Relaxed crystal structures

Li2RhGa (F-43m), relaxed in PBEsol:
{"group": "F-43m", "cell": {"a": 5.914}, "sites": [["Li", "4a", 0, 0, 0], ["Li", "4c", 0.25, 0.25, 0.25], ["Rh", "4b", 0.5, 0.5, 0.5], ["Ga", "4d", 0.75, 0.75, 0.75]]}

LiMgRhGa (F-43m), relaxed in r2SCAN:
{"group": "F-43m", "cell": {"a": 6.13}, "sites": [["Li", "4a", 0, 0, 0], ["Mg", "4c", 0.25, 0.25, 0.25], ["Rh", "4b", 0.5, 0.5, 0.5], ["Ga", "4d", 0.75, 0.75, 0.75]]}
